Relaxed structures from a DFT study of these cases, among others:
- the reaction Sn(CH3)* + F* + CH4(g) → Sn(CH3)2* + HF(g) at a top Sn atom (originally bonded to 6 F) on SnF4(001)
- the reaction Sn(CH3)2* + 2 F* → Sn vacancy + SnF2(CH3)2(g) at a top Sn atom (originally bonded to 6 F) on SnF4(001)
- the reaction Sn* + 4 F* → Sn vacancy + SnF4(g) at a top Sn atom (originally bonded to 6 F) on SnF4(001)
- the reaction Sn* + 4 F* + 2 CH4(g) → Sn vacancy + SnF2(CH3)2(g) + 2 HF(g) at a top Sn atom (originally bonded to 6 F) on SnF4(001)
- the etch reaction SnF4(s) + 2 CH4(g) → SnF2(CH3)2(g) + 2 HF(g) of bulk SnF4 (I4/mmm)
- the reaction Sn(CH3)* + F* + Al(CH3)3(g) → Sn(CH3)2* + AlF(CH3)2(g) at a top Sn atom (originally bonded to 6 F) on SnF4(001)
- the reaction Sn* + 4 F* + 2 Al(CH3)3(g) → Sn vacancy + SnF2(CH3)2(g) + 2 AlF(CH3)2(g) at a top Sn atom (originally bonded to 6 F) on SnF4(001)
- a top Sn atom (originally bonded to 6 F) carrying 1 CH3 (the surface has 1 F fewer) on SnF4(001)

They can include metastable forms and reference structures, such as a clean host or a free molecule. Learned potentials proposed many of the starting structures, and made any amorphous part.

A slab (2 C, 118 F, 6 H and 30 Sn atoms), relaxed in r2SCAN+rVV10 with the first 40 atoms held:
156
Lattice="12.8433 0 0 0.0001 12.8432 0 0 0 30" pbc="T T F"
F 6.421 -0.001 6
F 2.568 1.284 6
F 11.558 2.568 6
F 7.705 3.852 6
F 3.853 5.136 6
F 0 6.421 6
F 8.99 7.705 6
F 5.137 8.99 6
F 1.284 10.274 6
F 10.274 11.558 6
Sn 6.421 -0.001 7.871
F 4.495 0.642 7.851
F 10.916 0.641 7.852
Sn 2.568 1.284 7.872
F 0.641 1.926 7.852
F 7.064 1.926 7.851
Sn 11.558 2.568 7.872
F 3.21 3.21 7.852
F 9.632 3.211 7.852
Sn 7.705 3.852 7.872
F 5.779 4.495 7.852
F 12.201 4.494 7.852
Sn 3.852 5.137 7.872
F 1.926 5.779 7.852
F 8.348 5.779 7.852
Sn -0.001 6.421 7.871
F 4.495 7.063 7.851
F 10.916 7.063 7.852
Sn 8.99 7.705 7.872
F 0.642 8.347 7.852
F 7.063 8.348 7.852
Sn 5.137 8.989 7.872
F 3.21 9.632 7.852
F 9.633 9.632 7.852
Sn 1.284 10.274 7.872
F 5.779 10.916 7.852
F 12.201 10.916 7.852
Sn 10.274 11.558 7.872
F 1.927 12.2 7.852
F 8.348 12.2 7.852
F 0 -0.001 9.808
F 6.421 -0.001 9.759
F 2.578 1.282 9.762
F 8.986 1.282 9.803
F 5.142 2.565 9.82
F 11.559 2.567 9.761
F 7.705 3.845 9.762
F 1.288 3.85 9.818
F 3.856 5.136 9.761
F 10.275 5.14 9.815
F 0 6.421 9.761
F 6.421 6.421 9.825
F 2.568 7.702 9.816
F 8.986 7.706 9.761
F 5.137 8.997 9.762
F 11.554 8.992 9.818
F 1.283 10.275 9.761
F 7.701 10.277 9.82
F 3.856 11.56 9.803
F 10.264 11.56 9.762
Sn -0.001 -0.001 11.698
F 4.545 0.622 11.724
F 10.918 0.636 11.688
Sn 8.998 1.288 11.692
F 0.658 1.921 11.699
F 7.054 1.882 11.726
Sn 5.138 2.569 11.709
F 3.218 3.216 11.704
F 9.641 3.211 11.692
Sn 1.286 3.851 11.708
F 5.789 4.491 11.71
F 12.206 4.498 11.703
Sn 10.276 5.139 11.706
F 1.93 5.777 11.705
F 8.347 5.775 11.709
Sn 6.421 6.421 11.715
F 4.495 7.067 11.709
F 10.912 7.065 11.705
Sn 2.565 7.703 11.706
F 0.637 8.345 11.703
F 7.053 8.351 11.71
Sn 11.556 8.991 11.708
F 3.201 9.631 11.692
F 9.624 9.626 11.705
Sn 7.704 10.273 11.709
F 12.185 10.921 11.699
F 5.788 10.96 11.727
Sn 3.844 11.554 11.692
F 1.924 12.206 11.688
F 8.297 12.22 11.725
F -0.001 0 13.586
F 2.644 1.294 13.629
F 9.007 1.284 13.577
F 5.166 2.539 13.597
F 11.622 2.557 13.635
F 7.723 3.805 13.642
F 1.307 3.86 13.596
F 10.285 5.132 13.594
F 6.421 6.421 13.604
F 2.557 7.71 13.594
F 5.119 9.037 13.643
F 11.536 8.982 13.597
F 1.22 10.286 13.636
F 7.676 10.303 13.597
F 10.198 11.548 13.63
F 3.835 11.559 13.577
F 3.885 5.153 13.657
F 0 6.421 13.662
F 8.957 7.69 13.657
F 10.929 0.622 15.537
Sn 2.728 1.255 15.517
Sn 11.653 2.522 15.524
Sn 7.735 3.707 15.53
Sn 3.908 5.19 15.544
Sn 8.933 7.653 15.545
Sn 5.107 9.136 15.531
Sn 1.189 10.32 15.525
Sn 10.113 11.588 15.518
F 1.913 12.221 15.538
F 4.603 0.517 15.584
F 7.153 1.785 15.602
F 0.757 1.916 15.553
F 3.293 3.222 15.588
F 9.712 3.185 15.558
F 5.819 4.453 15.586
F 12.241 4.477 15.576
F 8.33 5.706 15.569
F 1.952 5.795 15.583
Sn -0.001 6.421 15.55
F 10.89 7.047 15.583
F 4.512 7.136 15.569
F 0.601 8.366 15.576
F 7.023 8.389 15.587
F 9.549 9.62 15.589
F 3.13 9.657 15.559
F 12.084 10.926 15.554
F 5.689 11.057 15.604
F 8.239 12.326 15.584
Sn 6.421 0.003 16.813
F 2.672 1.239 17.401
F 11.643 2.501 17.4
F 7.776 3.763 17.414
F 3.92 5.163 17.42
F -0.001 6.421 17.423
F 8.923 7.678 17.42
F 5.066 9.078 17.415
F 1.199 10.342 17.401
F 10.169 11.605 17.401
H 5.273 2.397 17.525
H 7.568 10.454 17.526
C 5.677 1.559 18.082
C 7.161 11.291 18.083
H 4.903 1.101 18.697
H 6.521 1.88 18.692
H 6.315 10.969 18.689
H 7.933 11.749 18.701

A slab (2 C, 118 F, 6 H and 30 Sn atoms), relaxed in r2SCAN+rVV10 with the first 40 atoms held:
156
Lattice="12.8433 0 0 0.0001 12.8432 0 0 0 30" pbc="T T F"
F 6.421 -0.001 6
F 2.568 1.284 6
F 11.558 2.568 6
F 7.705 3.852 6
F 3.853 5.136 6
F 0 6.421 6
F 8.99 7.705 6
F 5.137 8.99 6
F 1.284 10.274 6
F 10.274 11.558 6
Sn 6.421 -0.001 7.871
F 4.495 0.642 7.851
F 10.916 0.641 7.852
Sn 2.568 1.284 7.872
F 0.641 1.926 7.852
F 7.064 1.926 7.851
Sn 11.558 2.568 7.872
F 3.21 3.21 7.852
F 9.632 3.211 7.852
Sn 7.705 3.852 7.872
F 5.779 4.495 7.852
F 12.201 4.494 7.852
Sn 3.852 5.137 7.872
F 1.926 5.779 7.852
F 8.348 5.779 7.852
Sn -0.001 6.421 7.871
F 4.495 7.063 7.851
F 10.916 7.063 7.852
Sn 8.99 7.705 7.872
F 0.642 8.347 7.852
F 7.063 8.348 7.852
Sn 5.137 8.989 7.872
F 3.21 9.632 7.852
F 9.633 9.632 7.852
Sn 1.284 10.274 7.872
F 5.779 10.916 7.852
F 12.201 10.916 7.852
Sn 10.274 11.558 7.872
F 1.927 12.2 7.852
F 8.348 12.2 7.852
F 0 0 9.825
F 6.421 -0.001 9.759
F 2.575 1.283 9.762
F 8.987 1.278 9.819
F 5.138 2.564 9.803
F 11.558 2.565 9.761
F 7.704 3.842 9.762
F 1.28 3.853 9.816
F 3.854 5.138 9.761
F 10.273 5.133 9.817
F 0 6.421 9.761
F 6.422 6.421 9.807
F 2.571 7.71 9.818
F 8.989 7.704 9.761
F 5.139 8.999 9.762
F 11.563 8.989 9.815
F 1.284 10.277 9.761
F 7.704 10.277 9.803
F 3.856 11.564 9.821
F 10.267 11.559 9.762
Sn 0 0 11.716
F 4.539 0.633 11.728
F 10.912 0.631 11.71
Sn 8.991 1.282 11.708
F 0.645 1.926 11.71
F 7.045 1.875 11.724
Sn 5.133 2.576 11.692
F 3.21 3.22 11.693
F 9.638 3.202 11.705
Sn 1.282 3.855 11.706
F 5.786 4.495 11.688
F 12.199 4.491 11.706
Sn 10.273 5.134 11.708
F 1.924 5.784 11.703
F 8.344 5.762 11.699
Sn 6.422 6.421 11.698
F 4.5 7.078 11.7
F 10.92 7.058 11.704
Sn 2.571 7.708 11.709
F 7.059 8.345 11.69
F 0.644 8.352 11.706
Sn 11.561 8.987 11.705
F 3.205 9.64 11.705
F 9.634 9.623 11.692
Sn 7.709 10.265 11.692
F 12.196 10.917 11.71
F 5.799 10.966 11.726
Sn 3.852 11.56 11.711
F 1.93 12.211 11.712
F 8.304 12.209 11.727
F 12.839 -0.001 13.604
F 2.611 1.305 13.642
F 8.961 1.254 13.596
F 5.139 2.586 13.577
F 7.717 3.771 13.63
F 1.288 3.866 13.594
F 10.281 5.113 13.596
F 3.867 5.2 13.636
F 6.425 6.416 13.586
F 8.982 7.641 13.636
F 2.561 7.728 13.597
F 11.553 8.981 13.594
F 5.129 9.06 13.629
F 7.708 10.257 13.577
F 10.223 11.544 13.645
F 3.881 11.587 13.598
F 11.572 2.536 13.657
F 0.002 6.422 13.662
F 1.268 10.308 13.657
Sn 2.719 1.315 15.531
Sn 11.615 2.514 15.544
Sn 7.682 3.696 15.518
F 5.802 4.501 15.536
Sn 3.902 5.233 15.525
Sn 0.004 6.423 15.55
Sn 8.949 7.612 15.525
F 7.048 8.326 15.539
Sn 5.173 9.151 15.518
Sn 1.239 10.331 15.545
Sn 10.138 11.529 15.532
F 10.876 0.603 15.59
F 4.633 0.743 15.603
F 6.949 1.81 15.585
F 0.715 1.909 15.567
F 9.646 3.128 15.59
F 3.232 3.296 15.56
F 12.219 4.471 15.584
F 8.342 5.663 15.557
F 1.948 5.823 15.579
F 10.902 7.025 15.573
F 4.509 7.178 15.551
F 0.628 8.376 15.583
F 9.606 9.557 15.558
F 3.203 9.715 15.59
F 12.132 10.934 15.572
F 5.915 11.014 15.584
F 8.209 12.119 15.606
F 1.969 12.241 15.587
Sn 6.478 0.022 16.814
F 2.647 1.356 17.415
F 11.585 2.502 17.42
F 7.657 3.742 17.401
F 3.929 5.223 17.4
F 0.001 6.423 17.423
F 8.934 7.622 17.4
F 5.182 9.084 17.402
F 1.259 10.341 17.421
F 10.182 11.487 17.415
H 4.075 11.717 17.486
H 8.859 1.174 17.564
C 8.017 0.759 18.107
C 4.903 12.119 18.059
H 4.574 0.124 18.661
H 7.554 1.525 18.729
H 5.352 11.344 18.68
H 8.34 12.755 18.712

A slab (2 C, 118 F, 6 H and 30 Sn atoms), relaxed in r2SCAN+rVV10 with the first 40 atoms held:
156
Lattice="12.8433 0 0 0.0001 12.8432 0 0 0 30" pbc="T T F"
F 6.421 -0.001 6
F 2.568 1.284 6
F 11.558 2.568 6
F 7.705 3.852 6
F 3.853 5.136 6
F 0 6.421 6
F 8.99 7.705 6
F 5.137 8.99 6
F 1.284 10.274 6
F 10.274 11.558 6
Sn 6.421 -0.001 7.871
F 4.495 0.642 7.851
F 10.916 0.641 7.852
Sn 2.568 1.284 7.872
F 0.641 1.926 7.852
F 7.064 1.926 7.851
Sn 11.558 2.568 7.872
F 3.21 3.21 7.852
F 9.632 3.211 7.852
Sn 7.705 3.852 7.872
F 5.779 4.495 7.852
F 12.201 4.494 7.852
Sn 3.852 5.137 7.872
F 1.926 5.779 7.852
F 8.348 5.779 7.852
Sn -0.001 6.421 7.871
F 4.495 7.063 7.851
F 10.916 7.063 7.852
Sn 8.99 7.705 7.872
F 0.642 8.347 7.852
F 7.063 8.348 7.852
Sn 5.137 8.989 7.872
F 3.21 9.632 7.852
F 9.633 9.632 7.852
Sn 1.284 10.274 7.872
F 5.779 10.916 7.852
F 12.201 10.916 7.852
Sn 10.274 11.558 7.872
F 1.927 12.2 7.852
F 8.348 12.2 7.852
F 6.421 -0.001 9.761
F 2.573 1.275 9.761
F 8.97 1.276 9.812
F 5.148 2.543 9.819
F 11.555 2.562 9.761
F 1.277 3.846 9.8
F 7.704 3.851 9.762
F 3.852 5.129 9.761
F 10.284 5.142 9.795
F 0.001 6.427 9.76
F 6.409 6.434 9.808
F 2.582 7.708 9.815
F 8.989 7.719 9.76
F 5.138 8.993 9.762
F 11.55 9.002 9.809
F 1.288 10.273 9.761
F 7.698 10.287 9.836
F 10.268 11.562 9.762
F 0.014 12.833 9.81
F 3.865 11.556 9.862
F 10.921 0.637 11.677
Sn 8.995 1.287 11.7
F 0.637 1.923 11.692
Sn 5.133 2.565 11.708
F 3.194 3.171 11.674
F 9.636 3.217 11.674
Sn 1.282 3.85 11.69
F 5.778 4.492 11.681
F 12.2 4.498 11.687
Sn 10.274 5.143 11.686
F 1.917 5.773 11.68
F 8.366 5.827 11.651
Sn 6.423 6.421 11.697
F 4.489 7.041 11.724
F 10.921 7.069 11.692
Sn 2.567 7.7 11.705
F 0.64 8.354 11.685
F 7.053 8.354 11.716
Sn 11.56 8.993 11.698
F 3.215 9.623 11.725
F 9.633 9.644 11.713
Sn 7.706 10.274 11.725
F 12.204 10.918 11.704
F 1.931 12.196 11.728
F 8.318 12.212 11.747
Sn 0.004 12.841 11.7
F 4.519 0.627 11.757
F 7.062 1.918 11.755
F 5.788 10.929 11.767
Sn 3.856 11.549 11.752
F 7.78 4.022 13.545
F 12.839 0.007 13.592
F 2.54 1.264 13.648
F 9.054 1.312 13.585
F 5.11 2.599 13.595
F 11.559 2.582 13.621
F 1.262 3.838 13.582
F 3.777 5.017 13.582
F 10.291 5.156 13.577
F 6.46 6.391 13.584
F 12.839 6.427 13.638
F 2.502 7.674 13.59
F 11.552 9.001 13.59
F 7.71 10.265 13.621
F 3.859 11.531 13.645
F 10.275 11.595 13.632
F 9.005 7.723 13.654
F 5.102 8.922 13.708
F 1.279 10.265 13.65
F 6.398 0.002 13.929
H 6.278 10.91 15.043
F 7.177 2.083 15.284
F 4.466 6.946 15.313
Sn 7.729 3.98 15.435
Sn 2.515 1.263 15.538
Sn 11.54 2.603 15.51
F 9.644 3.303 15.531
F 5.772 4.493 15.472
F 12.232 4.496 15.536
Sn 3.821 5.076 15.473
Sn 12.841 6.425 15.527
F 10.918 7.064 15.549
Sn 9.018 7.77 15.544
F 9.61 9.702 15.529
Sn 1.265 10.251 15.541
F 12.21 10.965 15.525
Sn 10.294 11.607 15.523
F 10.916 0.683 15.569
F 4.461 0.796 15.649
F 0.594 1.889 15.559
F 3.095 3.198 15.587
F 1.92 5.791 15.561
F 8.428 5.836 15.65
F 7.065 8.203 15.611
F 0.536 8.368 15.589
Sn 5.083 8.844 15.634
F 3.092 9.439 15.632
F 2.009 12.145 15.556
F 8.415 12.288 15.65
Sn 6.481 0.244 15.822
C 5.777 10.832 16.013
H 4.812 11.32 16.143
H 6.384 10.698 16.904
F 7.64 3.821 17.314
F 3.895 5.089 17.348
F 2.473 1.226 17.42
F 11.517 2.608 17.386
F 12.83 6.396 17.401
F 9.09 7.847 17.419
F 1.22 10.332 17.416
F 10.32 11.567 17.405
F 4.928 8.332 17.465
C 6.582 0.66 17.887
H 6.642 1.74 18.008
H 7.477 0.177 18.275
H 5.683 0.259 18.35

A slab (2 C, 118 F, 6 H and 30 Sn atoms), relaxed in r2SCAN+rVV10 with the first 40 atoms held:
156
Lattice="12.8433 0 0 0.0001 12.8432 0 0 0 30" pbc="T T F"
F 6.421 -0.001 6
F 2.568 1.284 6
F 11.558 2.568 6
F 7.705 3.852 6
F 3.853 5.136 6
F 0 6.421 6
F 8.99 7.705 6
F 5.137 8.99 6
F 1.284 10.274 6
F 10.274 11.558 6
Sn 6.421 -0.001 7.871
F 4.495 0.642 7.851
F 10.916 0.641 7.852
Sn 2.568 1.284 7.872
F 0.641 1.926 7.852
F 7.064 1.926 7.851
Sn 11.558 2.568 7.872
F 3.21 3.21 7.852
F 9.632 3.211 7.852
Sn 7.705 3.852 7.872
F 5.779 4.495 7.852
F 12.201 4.494 7.852
Sn 3.852 5.137 7.872
F 1.926 5.779 7.852
F 8.348 5.779 7.852
Sn -0.001 6.421 7.871
F 4.495 7.063 7.851
F 10.916 7.063 7.852
Sn 8.99 7.705 7.872
F 0.642 8.347 7.852
F 7.063 8.348 7.852
Sn 5.137 8.989 7.872
F 3.21 9.632 7.852
F 9.633 9.632 7.852
Sn 1.284 10.274 7.872
F 5.779 10.916 7.852
F 12.201 10.916 7.852
Sn 10.274 11.558 7.872
F 1.927 12.2 7.852
F 8.348 12.2 7.852
F 2.569 1.284 9.762
F 5.147 2.546 9.821
F 11.546 2.568 9.76
F 7.701 3.847 9.762
F 1.282 3.86 9.798
F 3.859 5.133 9.761
F 10.261 5.124 9.811
F 6.431 6.43 9.809
F 12.837 6.422 9.76
F 2.574 7.695 9.798
F 8.99 7.71 9.762
F 5.147 8.995 9.761
F 11.556 9.001 9.81
F 1.292 10.273 9.761
F 7.708 10.285 9.838
F 3.876 11.572 9.815
F 10.271 11.559 9.762
F 6.421 12.842 9.762
F 12.831 12.832 9.806
F 8.974 1.275 9.858
Sn -0.001 0 11.696
F 10.913 0.635 11.718
Sn 8.99 1.279 11.748
F 0.594 1.944 11.657
Sn 5.135 2.57 11.709
F 3.207 3.217 11.68
F 9.62 3.208 11.727
Sn 1.28 3.851 11.689
F 5.786 4.496 11.686
F 12.197 4.499 11.693
Sn 10.272 5.135 11.701
F 1.924 5.778 11.689
F 8.348 5.783 11.706
Sn 6.423 6.422 11.699
F 4.499 7.059 11.691
F 10.911 7.059 11.682
Sn 2.571 7.702 11.689
F 0.648 8.34 11.679
F 7.067 8.35 11.715
Sn 11.564 8.987 11.7
F 3.247 9.615 11.666
F 9.64 9.64 11.719
Sn 7.712 10.272 11.728
F 5.795 10.942 11.747
F 12.222 10.908 11.718
Sn 3.855 11.553 11.703
F 1.93 12.205 11.679
F 4.502 0.638 11.759
F 7.053 1.899 11.759
F 8.332 12.202 11.766
F 0.029 0.034 13.583
F 9.002 1.266 13.642
F 2.398 1.37 13.551
F 5.105 2.629 13.595
F 1.268 3.876 13.58
F 7.681 3.86 13.637
F 10.268 5.138 13.592
F 3.846 5.152 13.622
F 0.002 6.421 13.636
F 6.419 6.425 13.591
F 2.584 7.69 13.58
F 9.005 7.717 13.646
F 11.586 8.924 13.584
F 5.159 8.973 13.646
F 1.404 10.219 13.582
F 7.721 10.266 13.624
F 3.823 11.522 13.59
F 11.543 2.599 13.658
F 10.35 11.546 13.705
F 6.426 0.018 13.93
H 8.068 11.831 15.028
F 4.304 0.661 15.289
F 12.297 10.83 15.319
Sn 2.446 1.327 15.441
Sn 11.504 2.617 15.548
F 9.548 3.131 15.544
F 3.201 3.215 15.526
Sn 7.669 3.899 15.527
Sn 3.829 5.138 15.51
F 1.911 5.758 15.54
F 8.373 5.789 15.518
Sn 0.007 6.438 15.525
Sn 9.023 7.712 15.537
Sn 5.167 8.962 15.536
Sn 1.35 10.263 15.473
F 1.856 12.234 15.489
F 11.131 0.649 15.608
F 0.615 2.095 15.649
F 12.142 4.537 15.559
F 5.77 4.581 15.567
F 10.926 7.04 15.581
F 4.477 7.059 15.562
F 0.701 8.338 15.55
F 7.103 8.377 15.552
F 3.252 9.605 15.585
F 9.77 9.563 15.631
F 5.702 10.891 15.646
Sn 10.43 11.538 15.631
F 6.921 2.046 15.659
Sn 6.187 0.083 15.825
C 8.418 12.167 16.009
H 8.606 0.385 16.165
H 8.16 11.579 16.886
F 2.604 1.26 17.321
F 1.333 10.32 17.348
F 11.43 2.674 17.423
F 7.717 3.937 17.408
F 3.825 5.113 17.387
F 0.034 6.435 17.399
F 8.948 7.655 17.412
F 5.192 8.92 17.418
F 10.94 11.399 17.463
C 5.772 0.246 17.887
H 4.948 0.947 18.003
H 5.493 12.102 18.249
H 6.671 0.609 18.381

A molecule (2 C, 2 F, 6 H and 1 Sn atoms), relaxed in r2SCAN+rVV10:
11
pbc="F F F"
Sn 0.136 0.287 -0.409
F -0.065 2.186 -0.671
F 0.972 -0.266 -2.056
C 1.624 0.074 1.088
H 1.804 -0.978 1.296
H 2.532 0.534 0.705
H 1.309 0.583 1.996
C -1.829 -0.509 -0.47
H -2.274 -0.189 -1.41
H -1.795 -1.596 -0.431
H -2.414 -0.126 0.363
